Relaxed structures: amorphous Si67Al33 oxynitride with 56% N

A learned potential made each cell by melting and quenching, and DFT then relaxed it at 0 K.

A cell of the glass, with its volume free (Al14N34O26Si28), relaxed in r2SCAN+rVV10:
102
Lattice="10.5661 0 0 0 10.5661 0 0 0 10.5661" pbc="T T T"
N 0.427 4.996 0.007
O 0.189 7.717 0.025
N 8.35 8.71 -0.001
N 5.68 4.147 0.063
Si 6.595 8.895 0.195
O 3.83 9.64 0.171
N 7.8 2.345 0.422
N 1.269 2.446 0.5
N 8.23 5.33 0.843
O 6.231 10.421 0.82
Al 4.273 0.722 0.89
Si 9.836 8.847 0.902
N 2.814 7.27 1.013
O 5.614 7.91 1.067
N 10.555 10.387 1.063
Si 0.772 3.894 1.244
Si 4.072 8.427 1.322
Al 6.839 1.342 1.695
Si 5.469 3.753 1.673
N 5.051 2.127 1.885
O 2.875 0.631 2.019
O 1.947 4.465 2.178
N 9.934 3.647 2.263
Si 8.459 4.585 2.342
Al 2.901 5.869 2.316
O 6.961 3.785 2.437
O 4.633 4.961 2.405
N 9.775 8.224 2.501
Si 0.132 0.157 2.755
N 4.186 9.109 2.917
N 9.008 0.124 3.278
Si 2.908 10.197 3.283
O 0.642 1.591 3.453
N 1.283 9.631 3.548
N 6.478 0.806 3.644
N 7.149 8.365 3.599
Si 8.673 8.999 3.574
Si 10.22 2.833 3.703
Al 4.868 1.884 3.762
N 8.534 5.408 3.856
Si 0.348 8.197 3.875
Al 5.784 9.506 3.858
O 0.926 6.702 3.951
N 3.37 6.139 4.068
Al 7.255 6.659 4.103
Si 4.671 5.079 4.151
Si 8.038 1.049 4.399
N 8.659 2.65 4.457
N 3.513 0.601 4.651
N 4.77 3.472 4.662
O 5.904 5.913 4.735
O 0.056 3.899 4.976
N 9.633 8.59 5.005
Si 8.892 4.275 5.072
Si 2.104 6.414 5.112
O 5.59 9.57 5.693
N 8.223 0.281 5.912
O 1.934 7.815 5.921
Al 2.172 1.051 6.041
O 1.983 5.219 6.148
Si 4.334 10.52 6.086
O 2.73 2.677 6.426
Al 4.459 3.067 6.385
Si 9.264 9.553 6.363
O 0.552 1.707 6.484
Al 1.232 3.689 6.452
O 8.542 4.787 6.521
N 5.159 1.267 6.783
Al 6.801 0.244 7.023
N 3.024 10.194 7.115
O 0.017 9.974 7.246
Al 2.727 8.328 7.339
O 4.344 7.723 7.364
O 8.26 8.943 7.54
O 6.536 6.062 7.595
Si 0.173 0.923 7.899
N 5.079 3.503 8.045
Si 7.943 5.262 7.969
O 0.644 3.992 8.06
Si 5.427 7.05 8.318
Si 5.264 1.855 8.474
N 6.801 1.116 8.66
N 8.804 6.52 8.777
N 7.939 3.849 8.939
O 1.803 6.379 8.926
Si 8.071 8.047 8.915
N 1.521 0.964 9.011
N 9.559 1.366 8.99
O 2.202 8.69 9.091
Al 2.967 10.338 9.105
Si 1.414 4.808 9.211
N 6.363 8.249 9.153
Si 8.066 2.064 9.297
O 4.549 6.058 9.255
Si 4.546 4.442 9.354
N 2.887 3.954 9.554
N 3.985 1.384 9.659
Si 2.421 2.315 9.809
Si 1.827 7.46 10.16
Al 0.159 1.168 10.431
Al 9.571 6.062 10.379
Si 7.424 4.031 10.562

A cell of the glass, with its volume free (Al13N33O26Si28), relaxed in r2SCAN+rVV10:
100
Lattice="10.428 0 0 0 10.428 0 0 0 10.428" pbc="T T T"
N 4.567 2.481 0.019
N 6.21 4.997 0.016
N 2.155 1.128 0.262
O 10.102 1.863 0.39
Si 8.881 3.071 0.39
Si 3.595 8.636 0.36
Si 7.666 5.76 0.479
Si 5.138 3.854 0.816
Si 3.706 1.272 0.914
N 3.956 5.167 0.993
Si 2.498 6.028 1.1
N 4.325 10.008 1.071
N 6.694 0.56 1.538
N 2.679 7.726 1.539
Al 1.006 1.29 1.657
N 8.429 3.198 1.986
O 1.552 5.111 2.014
Si 5.701 9.782 2.146
N 7.593 5.863 2.172
O 5.702 3.289 2.265
O 6.238 8.281 2.283
O 1.037 10.05 2.309
O 3.374 1.833 2.408
Al 7.107 2.038 2.473
Si 1.872 8.734 2.792
O 0.768 2.713 2.92
Si 8.341 4.599 3.004
Al 7.414 7.387 3.222
Al 4.246 3.023 3.311
Si 0.874 4.415 3.299
O 9.031 8.018 3.302
N 9.855 5.304 3.448
O 1.103 7.538 3.6
O 5.364 10.052 3.789
Si 10.052 6.978 3.941
O 2.931 9.312 3.882
O 7.659 1.242 3.985
O 3.628 4.435 4.03
N 7.671 3.847 4.446
N 5.136 2.272 4.693
Al 0.971 2.358 4.716
Si 4.219 9.29 4.822
N 1.285 4.191 4.983
Al 6.227 0.688 5.095
O 2.191 1.304 5.136
Si 8.341 2.329 5.068
N 7.3 6.93 5.09
Si 6.178 3.506 5.349
O 4.445 7.769 5.258
N 9.883 1.878 5.563
Al 3.16 4.395 5.725
N 10.013 6.886 5.731
Al 3.722 1.599 5.774
Al 5.654 6.695 5.761
O 7.13 9.821 5.943
N 5.333 4.848 6.076
O 0.1 9.748 6.071
N 4.532 10.396 6.105
N 7.085 2.239 6.235
Al 0.458 5.121 6.372
Si 8.132 6.975 6.562
Si 10.356 8.274 6.699
Si 10.146 0.75 6.819
O 3.573 2.976 6.865
O 2.18 5.379 7.049
Si 7.715 9.796 7.405
O 10.06 4.047 7.559
N 6.321 6.83 7.608
N 8.791 8.444 7.613
N 8.605 0.798 7.703
Si 5.868 5.088 7.729
O 1.119 7.827 7.67
O 8.805 6.093 7.764
Al 4.939 0.113 7.871
Si 7.236 2.295 7.977
N 7.222 4.051 8.03
O 5.708 1.678 8.23
N 0.547 0.713 8.394
O 3.388 0.819 8.44
Si 8.807 4.642 8.418
Si 2.638 5.034 8.617
N 4.392 5.091 8.632
Al 3.798 2.644 8.705
N 6.411 9.567 8.665
O 2.301 3.552 9.067
Si 6.261 7.84 9.069
Si 2.018 0.313 9.247
Si 1.424 7.709 9.265
Si 9.503 0.902 9.377
Si 8.957 8.314 9.583
N 2.412 9.064 9.564
N 8.027 2.02 9.653
N 2.12 6.223 9.765
N 7.642 7.327 10.032
N 4.824 7.604 9.992
O 10.38 7.685 9.954
Si 4.786 5.901 10.136
N 8.858 9.905 10.079
N 8.942 4.674 10.152
Al 7.21 0.312 10.283

A cell of the glass, with its volume free (Al13N31O25Si26), relaxed in r2SCAN+rVV10:
95
Lattice="10.2361 0 0 0 10.2361 0 0 0 10.2361" pbc="T T T"
O 6.434 2.988 0.111
O 10.073 9.279 0.07
O 3.819 4.578 0.348
O 0.409 5.871 0.332
Al 10.08 7.489 0.419
Si 0.649 0.485 0.6
O 3.529 7.353 0.752
N 2.248 0.054 1.106
Si 3.833 0.748 1.139
N 1.301 3.264 1.064
N 7.502 5.373 1.261
Si 7.182 7.038 1.365
Si 0.811 4.84 1.465
N 4.668 9.497 1.491
Al 3.806 5.847 1.634
O 8.791 7.571 1.721
N 9.862 1.024 1.837
O 0.89 8.033 1.898
Al 2.695 8.602 1.851
N 4.207 2.068 2.14
Al 2.882 3.325 2.057
O 9.696 4.244 2.333
N 2.139 5.367 2.359
O 7.306 3.069 2.628
Si 8.027 4.509 2.605
O 6.404 7.762 2.6
N 7.04 0.348 2.664
Al 0.23 2.543 2.653
Si 5.88 9.32 2.709
Al 5.93 1.979 2.816
Si 8.749 0.543 3.044
O 4.773 5.413 3.031
Si 9.893 7.947 2.999
O 1.816 2.914 3.567
N 2.836 7.761 3.577
Si 1.87 6.294 3.807
N 9.3 9.307 3.812
N 0.097 6.6 4.008
N 9.229 1.937 4.147
N 8.011 4.798 4.255
N 5.059 9.483 4.274
N 6.039 2.02 4.689
Al 7.562 3.021 4.707
Al 4.494 5.523 4.752
Si 3.761 8.466 4.788
Si 2.096 3.694 5.015
N 2.63 5.275 4.959
Si 8.887 6.021 4.967
O 7.927 7.363 4.955
Si 5.961 0.432 5.192
Si 8.539 8.852 5.322
Si 9.847 2.282 5.706
O 3.277 2.847 5.736
O 0.649 3.533 5.715
O 4.446 7.194 5.717
N 7.45 10.077 5.842
O 5.568 4.694 5.885
N 2.748 9.129 6.023
N 9.854 8.317 6.338
O 4.776 0.656 6.509
N 8.395 2.788 6.549
O 0.353 1.16 6.606
N 9.207 5.535 6.62
Si 1.319 8.495 6.718
Si 3.906 2.107 6.98
Al 7.817 1.007 7.271
Si 9.969 6.836 7.333
O 1.378 6.917 7.274
O 6.402 7.371 7.311
Si 4.801 7.285 7.408
Si 3.627 9.854 7.354
Si 5.573 4.678 7.483
Si 8.587 4.207 7.607
N 2.846 1.075 7.766
Si 1.197 0.832 8.003
N 4.661 3.239 8.15
N 4.359 5.758 8.1
N 1.094 9.383 8.139
O 6.485 1.426 8.228
N 7.077 4.918 8.284
N 4.262 8.641 8.329
O 8.608 10.18 8.341
O 2.028 4.024 8.627
Al 7.338 6.909 8.674
Si 9.701 9.131 8.678
N 9.226 7.422 8.817
Si 3.497 4.53 8.977
N 9.251 3.894 9.122
Si 5.599 2.145 9.304
N 0.607 1.438 9.414
Al 0.686 3.245 9.537
O 4.476 1.158 9.894
Al 7.63 4.208 10.011
N 6.501 7.549 10.157
Al 4.835 8.354 10.177

A cell of the glass, with its volume free (Al14N34O26Si28), relaxed in r2SCAN+rVV10:
102
Lattice="10.5135 0 0 0 10.5135 0 0 0 10.5135" pbc="T T T"
O 9.782 0.15 0.225
Si 5.103 5.057 0.219
N 1.153 5.625 0.303
Si 9.315 1.838 0.37
Si 9.152 7.313 0.434
N 1.747 8.401 0.617
N 10.23 3.135 0.946
O 2.04 0.343 1.028
O 2.659 2.831 1.121
O 8.321 8.594 1.106
Al 3.158 9.384 1.059
Al 0.567 9.69 1.145
N 6.251 10.252 1.339
O 8.058 1.847 1.38
Al 6.667 3.78 1.799
O 5.023 4.752 1.815
N 9.977 6.834 1.862
Si 2.268 1.587 2.096
Si 0.975 5.974 2.183
Si 7.186 9.073 2.199
Si 6.947 1.002 2.291
O 2.686 6.136 2.34
O 7.724 4.896 2.57
N 6.029 2.336 2.685
Si 10.457 3.198 2.75
O 0.896 4.469 2.801
O 6.369 7.876 2.828
O 3.127 9.018 2.861
N 0.134 9.619 2.868
N 3.591 1.097 3.026
N 0.864 1.773 3.058
Al 3.952 5.139 3.228
Al 10.085 7.946 3.396
N 7.583 10.358 3.355
Si 4.713 2.236 3.716
Al 2.739 7.423 3.699
Si 0.405 0.318 3.956
N 9.282 3.32 3.986
O 4.322 6.631 4.035
N 0.971 6.903 3.981
Si 3.396 10.217 4.021
Si 8.174 4.626 4.102
N 4.029 3.686 4.345
Al 5.53 7.828 4.37
N 8.836 8.411 4.669
N 4.747 9.527 4.762
Si 8.328 10.009 4.882
N 1.88 0.025 5.014
O 6.875 4.228 4.99
O 8.823 5.84 5.016
N 9.644 0.601 5.084
N 5.006 1.613 5.287
Al 9.423 2.361 5.523
O 2.689 7.815 5.535
O 6.555 7.129 5.578
Si 8.161 7.223 5.621
Si 1.279 6.713 5.735
Si 5.464 0.099 5.85
Si 4.246 3.011 5.977
N 7.114 10.082 6.177
N 1.544 5.283 6.417
Al 1.872 9.126 6.357
Al 1.581 1.24 6.531
O 2.743 2.592 6.609
Al 6.786 4.063 6.683
N 0.553 7.962 6.735
O 8.258 2.999 6.874
N 0.177 2.46 6.951
N 5.21 3.454 7.31
Al 1.506 3.822 7.284
N 8.418 7.538 7.351
N 5.026 10.381 7.498
O 2.154 10.411 7.624
Si 6.467 9.447 7.697
Si 9.94 8.131 7.934
O 7.13 5.274 8.031
Si 9.423 2.854 8.078
O 9.76 9.797 8.11
N 5.798 7.844 8.248
Si 7.245 6.946 8.417
Al 3.628 0.117 8.597
Al 5.198 2.782 9.004
O 2.84 7.338 8.999
N 9.405 4.272 9.119
Si 8.868 0.005 9.211
N 8.917 1.711 9.212
O 3.507 1.79 9.218
N 1.432 3.476 9.165
N 7.292 9.858 9.194
Si 4.412 7.769 9.313
Si 7.867 4.897 9.558
N 10.294 7.612 9.551
O 5.86 1.458 9.89
O 4.074 4.055 9.894
Si 2.757 3.011 10.022
N 7.897 6.536 9.994
Si 1.441 7.183 10.048
N 4.362 9.457 10.023
Si 0.324 4.271 10.206
Si 5.971 10.408 10.224
N 6.561 4.132 10.388
O 4.879 6.597 10.382

A cell of the glass, with its volume free (Al13N31O25Si26), relaxed in r2SCAN+rVV10:
95
Lattice="10.2344 0 0 0 10.2344 0 0 0 10.2344" pbc="T T T"
N 2.428 4.463 0.097
Si 3.779 0.345 0.222
N 4.11 2.004 0.24
N 8.756 3.539 0.301
N 2.151 10.036 0.322
Al 6.992 3.073 0.538
O 5.533 4.241 0.594
Al 5.084 7.764 0.611
O 6.724 7.273 0.679
O 8.031 9.964 0.769
O 1.668 6.994 0.932
N 4.962 9.645 1.013
Al 3.655 3.503 1.076
Si 0.115 7.513 1.1
Al 6.63 0.106 1.595
N 9.365 6.127 1.573
Si 9.409 4.361 1.679
Al 7.611 6.482 1.864
Si 1.514 10.029 1.929
O 0.923 1.348 1.98
O 6.836 1.939 1.963
N 0.263 8.831 2.25
O 4.412 7.521 2.281
O 0.504 3.836 2.557
N 3.108 3.101 2.781
O 8.125 4.085 2.77
Si 1.484 2.539 2.939
Al 4.519 9.244 2.921
N 2.839 9.988 3.089
Si 7.181 2.88 3.341
O 6.596 6.455 3.32
N 6.511 9.544 3.255
O 5.757 3.614 3.537
Si 4.927 6.61 3.538
O 1.142 6.91 3.751
Si 4.178 3.738 3.936
N 3.829 5.407 3.867
Si 0.208 8.219 3.883
Al 2.021 5.591 4.266
O 1.525 1.807 4.392
Al 7.01 8.055 4.441
Si 6.671 0.431 4.523
O 5.193 1.093 4.535
N 8.882 7.747 4.54
Si 2.191 0.298 4.601
N 7.733 1.781 4.566
N 5.083 7.799 4.736
N 0.958 9.389 4.925
O 9.783 3.197 5.431
N 4.058 3.247 5.59
O 6.967 9.639 5.765
Si 4.43 1.588 5.904
Si 8.862 2.026 5.937
N 1.575 5.124 5.923
N 3.174 0.479 5.99
Si 8.899 7.129 6.156
O 9.615 0.624 6.317
O 6.275 4.672 6.316
Si 4.474 7.543 6.266
O 2.872 7.92 6.37
Si 0.35 9.592 6.484
Al 0.055 4.405 6.551
Si 4.732 4.323 6.712
N 7.223 7.338 6.702
N 8.874 5.532 6.774
O 4.144 5.921 6.773
Al 2.288 6.348 6.957
N 9.966 8.094 7.026
Si 7.252 5.641 7.221
N 5.476 1.587 7.256
Si 6.664 8.87 7.278
N 5.014 8.594 7.45
Al 3.35 9.551 7.41
N 8.201 2.417 7.492
Si 7.024 1.341 7.98
N 1.454 9.548 7.951
O 0.4 3.737 8.196
N 4.376 3.829 8.357
N 7.51 9.91 8.352
Si 0.609 7.992 8.491
N 1.642 6.653 8.61
O 2.049 1.847 8.672
O 6.571 5.457 8.712
O 4.063 0.319 8.807
Si 4.724 2.036 8.846
Al 2.033 3.545 8.844
Al 9.389 2.69 8.982
Si 1.263 0.535 9.208
N 9.861 0.889 9.376
O 6.433 2.002 9.433
Si 5.136 5.127 9.446
Si 8.807 9.785 9.636
N 9.824 8.314 9.824
N 4.179 6.478 9.866
Si 2.473 6.137 10.038

A cell of the glass, with its volume free (Al14N34O26Si28), relaxed in r2SCAN+rVV10:
102
Lattice="10.5382 0 0 0 10.5382 0 0 0 10.5382" pbc="T T T"
Si 2.199 8.554 0.217
N 0.559 9.011 0.333
Si 0.845 6.066 0.36
N 8.464 2.888 0.57
N 5.507 9.547 0.599
Si 8.029 4.401 0.985
N 7.356 7.321 1.164
Si 5.151 0.55 1.25
Al 9.736 1.836 1.265
N 1.229 4.859 1.428
O 6.624 1.275 1.584
Si 2.948 4.359 1.571
Si 6.355 8.55 1.654
O 6.686 4.715 1.764
N 2.955 8.458 1.814
N 9.166 0.246 1.905
O 9.224 5.115 1.895
O 3.778 5.739 1.902
Al 0.068 9.657 2.027
N 1.47 0.254 2.384
Si 3.889 7.204 2.563
N 4.222 0.543 2.651
Si 7.757 0.584 2.675
N 2.861 3.089 2.663
Si 0.044 4.567 2.65
Si 2.884 9.972 2.698
Al 6.763 6.143 2.847
O 6.915 9.682 2.816
N 10.341 2.845 2.914
N 5.457 7.676 2.878
Al 1.454 1.902 3.107
N 0.088 8.212 3.247
Al 3.907 2.059 3.77
N 7.837 7.155 3.94
O 3.136 6.815 4.027
N 7.899 1.551 4.084
N 0.493 5.39 4.068
Al 1.259 7.096 4.093
O 5.979 5.24 4.174
Si 9.229 8.01 4.182
Si 9.214 2.639 4.318
Al 6.714 8.573 4.255
O 2.882 9.345 4.265
O 8.576 9.429 4.715
N 2.185 1.365 4.899
O 8.889 4.178 4.889
O 4.903 2.819 4.954
Si 5.611 4.245 5.295
O 5.851 9.645 5.328
Si 9.924 5.361 5.374
Al 8.622 0.473 5.482
O 9.841 7.136 5.541
Si 2.312 10.265 5.457
N 9.999 1.78 5.556
Si 3.488 6.622 5.668
O 4.057 5.053 5.854
O 1.901 7.064 5.938
O 0.773 9.764 5.901
Si 1.032 1.936 6.116
N 4.645 7.557 6.434
Si 4.868 9.306 6.541
N 1.668 3.381 6.588
N 6.53 3.947 6.7
N 3.421 10.181 6.773
Al 3.333 3.919 7.038
Al 0.431 7.148 6.982
N 10.337 5.389 7.066
O 6.447 1.073 7.233
N 8.755 10.32 7.225
Si 10.43 10.002 7.326
Si 6.014 2.6 7.598
Si 1.024 4.448 7.736
N 0.911 0.887 7.782
O 6.999 6.428 7.751
Si 5.647 7.267 7.844
N 5.896 9.102 8.031
N 4.393 2.832 8.057
N 2.516 5.249 8.106
N 0.28 8.542 8.124
Si 7.271 10.398 8.086
Al 7.237 4.773 8.276
Al 2.648 0.092 8.389
O 6.845 3.099 8.985
O 0.472 3.51 8.976
Si 0.89 1.961 9.209
N 4.698 6.902 9.219
O 2.551 1.741 9.434
Si 3.354 5.823 9.492
O 8.505 8.333 9.518
O 7.412 0.447 9.558
N 3.091 9.458 9.649
Si 3.894 2.73 9.681
Si 10.174 8.295 9.674
Al 4.776 8.803 9.659
O 7.835 5.331 9.976
N 9.998 6.63 10.247
N 2.199 6.829 10.308
Al 7.134 1.93 10.389
N 3.526 4.222 10.435
Si 8.269 6.936 10.402
O 0.239 1.412 10.503
O 4.917 1.713 10.533
